Relaxed structures from a DFT study of interstitial Cl in a stack of amorphous HfO2 between TiN(001) electrodes with 5.2 more O per nm²

They can include metastable forms and reference structures, such as a clean host or a free molecule. Learned potentials proposed many of the starting structures, and made any amorphous part.

A periodic cell (ClHf53N65O118Ti65), relaxed in r2SCAN:
302
Lattice="10.79 0 0 0 10.79 0 0.7237 -0.3621 28.615" pbc="T T T"
Ti 10.107 3.131 0.039
Ti 2.51 8.183 0.049
N 2.131 10.225 0.01
Ti 4.369 10.678 0.006
N 3.916 1.915 0.107
N 5.554 4.386 0.143
N 9.689 5.209 0.057
N 3.018 6.077 0.068
N 7.225 6.882 0.107
N 0.538 7.716 0.145
N 4.783 8.578 0.149
N 8.879 9.376 0.095
N 6.364 0.269 0.185
N 10.484 1.093 0.208
N 8 2.727 0.209
N 1.377 3.546 0.18
N 2.624 8.147 2.141
Ti 6.41 0.285 2.216
N 8.442 0.658 2.197
Ti 10.476 1.031 2.221
N 1.801 1.488 2.164
Ti 3.923 1.917 2.222
N 5.959 2.319 2.214
Ti 7.99 2.723 2.211
N 10.099 3.149 2.184
Ti 1.407 3.538 2.227
N 3.47 3.982 2.152
Ti 5.552 4.369 2.201
N 7.623 4.809 2.172
Ti 9.688 5.243 2.226
N 0.968 5.638 2.168
Ti 3.035 6.05 2.196
N 5.132 6.476 2.16
Ti 7.237 6.881 2.211
N 9.272 7.301 2.162
Ti 0.506 7.753 2.194
Ti 4.744 8.565 2.187
N 6.806 8.971 2.171
Ti 8.887 9.382 2.196
N 0.132 9.798 2.22
Ti 2.154 10.226 2.191
N 4.288 10.627 2.168
N 6.378 0.248 4.332
Ti 8.446 0.672 4.349
N 10.517 1.076 4.335
Ti 1.792 1.49 4.291
N 3.886 1.905 4.32
Ti 5.974 2.314 4.34
N 8.034 2.732 4.332
Ti 10.102 3.145 4.301
N 1.393 3.564 4.333
Ti 3.471 3.982 4.287
N 5.544 4.389 4.311
Ti 7.626 4.794 4.311
N 9.691 5.226 4.308
Ti 0.968 5.631 4.295
N 3.05 6.053 4.284
Ti 5.126 6.478 4.307
N 7.208 6.888 4.289
Ti 9.279 7.303 4.328
N 0.556 7.717 4.303
Ti 2.639 8.133 4.283
N 4.713 8.548 4.281
Ti 6.789 8.976 4.309
N 8.862 9.382 4.315
N 2.214 10.21 4.296
Ti 4.295 10.61 4.314
Ti 0.137 9.805 4.355
Ti 6.387 0.262 6.448
Ti 10.534 1.098 6.44
Ti 3.866 1.912 6.379
Ti 8.053 2.728 6.438
Ti 1.404 3.535 6.439
Ti 5.554 4.359 6.419
N 7.629 4.807 6.449
Ti 9.71 5.208 6.407
N 0.972 5.631 6.446
Ti 3.021 6.009 6.367
N 5.133 6.46 6.418
Ti 7.239 6.889 6.374
Ti 0.55 7.725 6.403
N 2.632 8.125 6.426
Ti 4.723 8.537 6.364
Ti 8.844 9.398 6.425
Ti 2.21 10.238 6.409
N 8.456 0.667 6.487
N 1.807 1.499 6.453
N 5.973 2.313 6.465
N 10.118 3.151 6.451
N 3.471 3.974 6.456
N 9.285 7.311 6.468
N 6.786 8.964 6.459
N 10.934 9.8 6.481
N 4.303 10.616 6.479
N 3.019 6.028 8.415
N 7.226 6.88 8.426
N 2.222 10.202 8.444
N 6.36 0.236 8.542
N 10.559 1.095 8.547
N 3.957 2.085 8.465
N 8.047 2.744 8.503
N 5.603 4.396 8.488
N 9.674 5.249 8.47
Ti 5.162 6.481 8.508
N 0.569 7.735 8.514
N 4.697 8.529 8.465
N 8.838 9.38 8.532
N 1.419 3.551 8.565
Ti 9.252 7.347 8.647
Ti 2.646 8.068 8.588
Ti 10.983 9.815 8.649
Ti 4.286 10.522 8.591
Ti 7.658 4.855 8.692
Ti 0.947 5.624 8.721
Ti 8.489 0.644 8.837
Ti 6.082 2.337 8.794
Ti 3.447 4.106 8.841
Ti 6.755 8.927 8.758
Ti 1.731 1.511 8.948
Ti 10.078 3.163 8.898
O 3.642 1.342 9.625
O 5.029 6.171 10.344
O 5.816 2.459 10.54
O 0.688 5.779 10.503
O 2.655 7.857 10.454
O 6.566 8.5 10.544
O 0.33 9.752 10.519
O 8.646 0.797 10.59
O 9.943 3.442 10.601
O 3.687 3.851 10.627
O 7.639 4.939 10.574
O 9.39 7.407 10.565
O 1.604 1.438 10.86
Cl 4.308 10.188 11.051
Hf 5.763 4.415 11.328
Hf 0.724 7.815 11.29
Hf 9.621 5.284 11.591
Hf 4.378 7.596 11.629
Hf 8.019 8.525 11.933
Hf 3.484 2.17 12.087
Hf 0.795 0.117 12.204
O 7.275 10.439 12.419
Hf 8.305 1.409 12.484
O 7.162 3.011 12.6
O 5.589 6.107 12.677
O 10.884 6.602 12.734
O 1.695 9.095 12.676
O 9.826 9.063 12.703
O 8.328 6.558 12.797
O 2.967 6.748 12.837
O 2.245 3.508 13.026
O 4.705 3.693 13.029
O 10.277 1.409 13.066
O 9.919 4.2 13.187
O 2.346 0.915 13.255
O 4.66 8.679 13.316
O 4.822 1.205 13.619
O 7.183 8.367 13.814
Hf 3.258 5.16 13.992
Hf 6.073 10.106 14.085
Hf 0.522 3.248 14.15
Hf 9.723 7.525 14.159
Hf 2.801 8.584 14.336
Hf 6.646 6.362 14.394
O 7.411 1.141 14.487
Hf 6.165 2.857 14.462
O 7.344 4.514 14.747
O 1.494 4.918 15.021
O 0.77 7.807 15.024
Hf 3.251 0.967 15.24
O 4.888 5.226 15.216
O 4.337 9.945 15.295
O 1.842 10.112 15.309
O 3.131 6.921 15.494
O 1.633 2.139 15.63
O 8.558 6.502 15.553
O 9.243 8.928 15.559
O 10.056 3.323 15.841
O 10.052 0.676 15.909
O 4.673 2.437 15.924
O 6.795 9.956 16.042
O 6.158 7.326 16.18
Hf 8.629 4.561 16.414
Hf 10.974 9.578 16.359
O 7.291 2.739 16.47
Hf 8.151 0.766 16.555
Hf 1.305 6.453 16.587
Hf 4.536 6.376 17.071
Hf 7.85 8.238 17.061
Hf 11.098 2.038 17.186
O 10.429 5.506 17.23
O 3.492 0.457 17.263
Hf 5.024 9.834 17.341
O 0.576 8.027 17.584
O 3.962 8.237 17.622
Hf 5.6 2.733 17.734
O 8.936 9.91 17.8
O 0.74 0.109 17.904
O 5.7 4.741 17.882
O 2.702 5.781 17.907
O 6.415 0.795 17.95
O 9.28 1.711 18.151
O 8.134 6.694 18.293
O 8.318 4.328 18.384
O 6.453 8.86 18.51
O 1.724 2.28 18.622
Hf 2.629 0.471 19.106
Hf 9.898 5.956 19.14
O 4.472 2.005 19.293
O 10.609 3.95 19.422
O 4.892 6.494 19.372
Hf 10.056 10.484 19.442
O 4.508 10.218 19.474
Hf 6.82 5.471 19.62
O 6.74 2.837 19.723
Hf 8.816 2.859 19.879
O 9.677 8.323 19.878
Hf 6.255 0.634 20.036
Hf 2.909 6.086 20.033
O 0.909 6.513 20.022
O 1.324 9.915 20.003
O 2.939 4.093 20.286
Hf 5.233 8.352 20.285
O 8.285 0.662 20.358
O 10.561 1.512 20.472
Hf 1.196 3.005 20.553
O 7.12 7.282 20.608
O 8.646 5.077 20.654
O 3.038 7.993 20.789
O 2.611 1.447 20.932
Hf 4.489 3.009 21.097
Hf 0.785 8.313 21.078
O 5.641 4.683 21.336
O 6.408 9.733 21.304
O 10.151 9.887 21.547
Hf 8.484 8.46 21.635
O 5.502 1.37 21.804
O 8.903 2.881 21.981
O 0.625 4.277 22.072
O 9.863 7.117 22.145
O 2.976 5.912 22.176
O 5.199 7.425 22.174
Hf 9.575 0.955 22.365
O 3.811 9.982 22.383
Hf 9.432 4.996 22.669
O 3.342 2.897 22.843
Hf 2.729 0.815 22.901
O 0.701 1.393 23.008
O 1.383 8.351 23.023
O 8.204 10.254 22.953
Hf 3.448 7.862 23.078
Hf 5.742 -0.251 23.229
Hf 5.85 5.625 23.177
O 7.72 5.966 23.221
Hf 1.996 4.777 23.526
O 6.336 3.719 24.166
O 10.912 5.732 24.195
O 4.228 0.981 24.358
O 6.857 1.043 24.36
O 9.268 3.896 24.417
O 3.91 4.621 24.442
O 6.639 9.125 24.434
O 9.432 1.198 24.519
O 1.833 -0.071 24.568
O 2.412 6.671 24.645
O 4.975 6.82 24.589
O 9.685 8.841 24.618
O 4.121 9.116 24.639
O 1.218 3.338 24.844
Hf 11.236 7.719 24.8
Hf 4.732 2.837 24.995
Hf 8.323 10.171 25.104
Hf 11.383 1.437 25.218
Hf 7.851 2.614 25.184
Hf 10.481 4.594 25.955
Hf 5.628 8.264 25.959
Hf 3.686 5.817 26.106
Hf 3.014 9.976 26.064
O 1.267 8.869 26.365
O 6.154 2.493 26.466
O 10.182 6.667 26.554
O 10.236 -0.164 26.712
O 8.064 1.032 26.727
O 2.287 1.058 26.728
O 4.016 3.775 26.733
O 8.464 4.18 26.718
O 1.695 5.252 26.738
O 7.542 8.825 26.724
O 10.658 2.672 26.8
O 5.72 6.253 26.788
O 3.622 7.849 26.796
O 5 10.154 26.78
Ti 11.373 9.578 28.024
Ti 6.715 1.917 28.138
Ti 9.133 0.418 28.207
Ti 10.022 6.882 28.365
Ti 8.307 4.417 28.505
Ti 7.563 8.619 28.546
Ti 2.484 1.149 28.572
Ti 4.2 3.578 28.564
Ti 1.694 5.244 28.573
Ti 5.91 6.119 28.584

A periodic cell (Hf53N65O118Ti65), relaxed in r2SCAN:
301
Lattice="10.79 0 0 0 10.79 0 0.7237 -0.3621 28.615" pbc="T T T"
Ti 10.065 3.146 0.033
N 2.094 10.235 0.013
Ti 4.333 10.693 0.004
N 3.878 1.926 0.102
N 5.517 4.4 0.14
N 9.65 5.221 0.052
N 2.979 6.088 0.072
N 7.185 6.894 0.111
N 0.497 7.731 0.148
Ti 2.474 8.193 0.052
N 8.838 9.385 0.107
N 6.322 0.283 0.188
N 10.441 1.104 0.204
N 7.96 2.743 0.207
N 1.333 3.559 0.166
N 4.744 8.589 0.162
N 3.425 3.998 2.14
N 2.579 8.161 2.149
Ti 6.376 0.296 2.223
N 8.397 0.676 2.198
Ti 10.425 1.05 2.219
N 1.754 1.505 2.154
Ti 3.88 1.943 2.212
N 5.914 2.336 2.217
Ti 7.94 2.739 2.207
N 10.05 3.166 2.18
Ti 1.359 3.558 2.212
Ti 5.508 4.388 2.201
N 7.578 4.826 2.177
Ti 9.64 5.258 2.228
N 0.923 5.656 2.168
Ti 2.997 6.059 2.198
N 5.088 6.49 2.165
Ti 7.189 6.9 2.219
N 9.228 7.317 2.169
Ti 0.466 7.769 2.196
Ti 4.693 8.574 2.192
N 6.762 8.985 2.176
Ti 8.848 9.399 2.202
N 0.087 9.814 2.223
Ti 2.099 10.241 2.192
N 4.244 10.641 2.177
N 6.327 0.268 4.326
N 10.469 1.098 4.34
Ti 1.751 1.512 4.272
N 3.832 1.927 4.307
Ti 5.909 2.335 4.342
N 7.979 2.752 4.338
Ti 10.053 3.174 4.296
N 1.339 3.588 4.309
Ti 3.41 3.996 4.264
N 5.491 4.407 4.319
Ti 7.582 4.812 4.318
N 9.64 5.247 4.309
Ti 0.911 5.661 4.295
N 3.003 6.073 4.298
Ti 5.087 6.495 4.316
N 7.16 6.905 4.302
Ti 9.231 7.315 4.332
N 0.506 7.74 4.317
Ti 2.592 8.151 4.294
N 4.666 8.561 4.289
Ti 6.74 8.993 4.312
N 8.812 9.404 4.324
N 2.164 10.23 4.288
Ti 4.246 10.634 4.334
Ti 8.392 0.698 4.356
Ti 10.879 9.822 4.361
Ti 6.36 0.283 6.42
N 1.756 1.522 6.424
Ti 3.804 1.995 6.403
N 10.047 3.175 6.437
Ti 1.354 3.566 6.435
N 3.413 3.995 6.421
Ti 5.481 4.385 6.443
Ti 9.642 5.228 6.406
N 0.918 5.676 6.43
Ti 2.995 6.008 6.4
N 5.082 6.466 6.437
Ti 7.173 6.916 6.397
Ti 0.516 7.762 6.426
Ti 4.671 8.516 6.376
Ti 8.808 9.428 6.444
Ti 2.123 10.261 6.391
N 8.402 0.696 6.502
Ti 10.481 1.127 6.463
N 5.897 2.332 6.474
Ti 7.967 2.746 6.466
N 7.565 4.823 6.463
N 9.234 7.338 6.475
N 2.588 8.141 6.45
N 6.732 8.987 6.454
N 10.881 9.831 6.496
N 4.245 10.637 6.45
N 1.274 3.673 8.386
N 7.189 6.913 8.434
Ti 4.221 10.607 8.391
N 3.808 1.903 8.45
N 7.949 2.767 8.509
N 5.499 4.372 8.534
N 9.611 5.262 8.455
N 2.998 6.01 8.486
N 0.533 7.783 8.538
N 4.645 8.558 8.484
N 8.778 9.418 8.536
N 2.199 10.224 8.462
N 6.281 0.265 8.555
N 10.561 1.133 8.557
Ti 5.12 6.457 8.57
Ti 2.628 8.134 8.631
Ti 7.617 4.812 8.711
Ti 0.886 5.668 8.671
Ti 9.167 7.374 8.652
Ti 10.951 9.891 8.681
Ti 8.362 0.701 8.815
Ti 10.073 3.165 8.842
Ti 6.685 8.984 8.795
Ti 5.806 2.314 8.871
Ti 1.905 1.553 9.05
Ti 3.307 4.043 9.114
O 2.239 2.931 10.335
O 5.342 6.35 10.375
O 0.657 5.805 10.465
O 2.652 7.954 10.516
O 8.499 0.885 10.551
O 5.378 2.401 10.644
O 10.002 3.406 10.56
O 7.683 4.885 10.589
O 9.325 7.378 10.564
O 6.496 8.704 10.573
O 11.034 9.812 10.563
O 2.442 0.707 10.819
O 3.912 4.404 10.872
Hf 0.617 7.828 11.275
Hf 5.854 4.448 11.487
Hf 9.671 5.188 11.623
Hf 4.336 7.534 11.666
Hf 3.428 2.443 11.908
Hf 7.963 8.409 11.969
Hf 1.08 0.106 12.168
Hf 8.419 1.374 12.488
O 7.163 2.925 12.534
O 7.438 10.372 12.484
O 10.939 6.517 12.711
O 9.775 8.84 12.721
O 1.637 9.084 12.698
O 5.474 6.058 12.805
O 8.332 6.449 12.849
O 10.423 1.359 12.909
O 2.24 3.786 12.931
O 4.502 9.05 12.916
O 2.986 6.825 12.964
O 4.75 3.622 13.187
O 10.01 4.083 13.191
O 2.343 1.286 13.312
O 6.927 8.238 13.733
O 4.948 1.049 13.786
Hf 3.35 5.179 14.048
Hf 0.704 3.144 14.104
Hf 6.103 10.125 14.056
Hf 9.804 7.388 14.17
Hf 2.853 8.569 14.319
O 7.543 1.122 14.477
Hf 6.219 2.755 14.48
Hf 6.66 6.291 14.502
O 7.39 4.426 14.724
O 0.852 7.777 15.004
O 1.617 4.889 15.092
Hf 3.343 0.935 15.236
O 1.879 10.149 15.202
O 4.955 5.241 15.328
O 4.385 9.737 15.3
O 9.29 8.841 15.516
O 8.562 6.434 15.579
O 3.224 6.982 15.573
O 1.769 2.159 15.688
O 10.172 3.288 15.808
O 10.126 0.659 15.862
O 4.734 2.43 15.959
O 6.863 9.939 16.015
O 6.21 7.33 16.258
Hf 11.021 9.559 16.298
Hf 8.713 4.473 16.378
Hf 8.225 0.731 16.535
O 7.369 2.693 16.479
Hf 1.388 6.438 16.597
Hf 7.928 8.206 17.087
O 3.571 0.389 17.236
Hf 11.183 2.014 17.177
O 10.484 5.504 17.207
Hf 4.597 6.358 17.158
Hf 5.112 9.786 17.333
O 0.659 8.043 17.551
Hf 5.677 2.718 17.747
O 9.036 9.888 17.743
O 4.075 8.208 17.816
O 0.819 0.079 17.859
O 6.464 0.759 17.932
O 5.783 4.724 17.91
O 2.754 5.758 17.941
O 9.359 1.67 18.14
O 8.195 6.677 18.332
O 8.407 4.299 18.359
O 6.562 8.878 18.537
O 1.778 2.245 18.646
Hf 2.696 0.445 19.089
Hf 9.953 5.893 19.122
O 4.522 1.994 19.281
O 10.679 3.916 19.421
O 4.936 6.423 19.427
Hf 10.125 10.471 19.416
O 4.571 10.217 19.481
Hf 6.88 5.443 19.639
O 6.815 2.798 19.699
Hf 8.879 2.824 19.864
O 9.716 8.362 19.859
Hf 6.316 0.598 20.013
O 0.935 6.503 20.018
O 1.371 9.91 19.992
Hf 2.933 6.062 20.061
Hf 5.256 8.325 20.249
O 8.344 0.61 20.334
O 2.971 4.067 20.315
O 10.604 1.487 20.471
Hf 1.242 2.963 20.588
O 8.693 5.034 20.648
O 7.154 7.256 20.613
O 3.059 7.979 20.793
O 2.676 1.415 20.937
Hf 4.527 2.973 21.102
Hf 0.816 8.309 21.071
O 5.691 4.633 21.347
O 6.447 9.696 21.288
Hf 8.511 8.476 21.597
O 10.21 9.882 21.563
O 5.58 1.353 21.784
O 8.938 2.851 21.968
O 0.647 4.274 22.073
O 9.866 7.109 22.119
O 2.999 5.901 22.188
O 5.218 7.404 22.161
Hf 9.612 0.935 22.363
O 3.864 9.962 22.39
Hf 9.445 4.983 22.661
Hf 2.767 0.787 22.91
O 3.405 2.857 22.865
O 8.209 10.25 22.94
O 0.741 1.426 22.992
O 1.402 8.342 23.019
Hf 3.475 7.857 23.078
Hf 5.806 -0.248 23.189
Hf 5.861 5.617 23.168
O 7.733 5.929 23.225
Hf 1.989 4.797 23.539
O 6.328 3.705 24.172
O 10.9 5.738 24.195
O 4.263 0.955 24.36
O 6.897 1.032 24.357
O 9.276 3.878 24.414
O 3.895 4.623 24.443
O 6.628 9.131 24.441
O 9.459 1.18 24.515
O 1.828 -0.068 24.562
O 2.404 6.666 24.646
O 4.974 6.814 24.585
O 9.679 8.837 24.604
O 4.074 9.086 24.666
Hf 11.234 7.727 24.789
O 1.231 3.356 24.851
Hf 4.709 2.837 24.98
Hf 8.326 10.171 25.112
Hf 11.397 1.466 25.203
Hf 7.847 2.61 25.184
Hf 10.459 4.608 25.958
Hf 5.604 8.269 25.953
Hf 3.67 5.816 26.111
Hf 2.987 9.974 26.073
O 1.242 8.872 26.365
O 6.135 2.485 26.46
O 10.153 6.678 26.554
O 10.191 -0.193 26.724
O 8.053 1.039 26.727
O 2.254 1.065 26.724
O 3.998 3.777 26.73
O 8.436 4.2 26.71
O 1.668 5.266 26.739
O 7.516 8.835 26.733
O 10.629 2.679 26.789
O 5.694 6.264 26.796
O 3.595 7.845 26.811
O 4.972 10.154 26.787
Ti 11.334 9.581 28.024
Ti 6.677 1.931 28.133
Ti 9.097 0.421 28.211
Ti 9.982 6.894 28.36
Ti 8.269 4.433 28.496
Ti 2.441 1.162 28.575
Ti 4.158 3.591 28.564
Ti 1.653 5.261 28.573
Ti 5.876 6.13 28.591
Ti 7.524 8.631 28.556
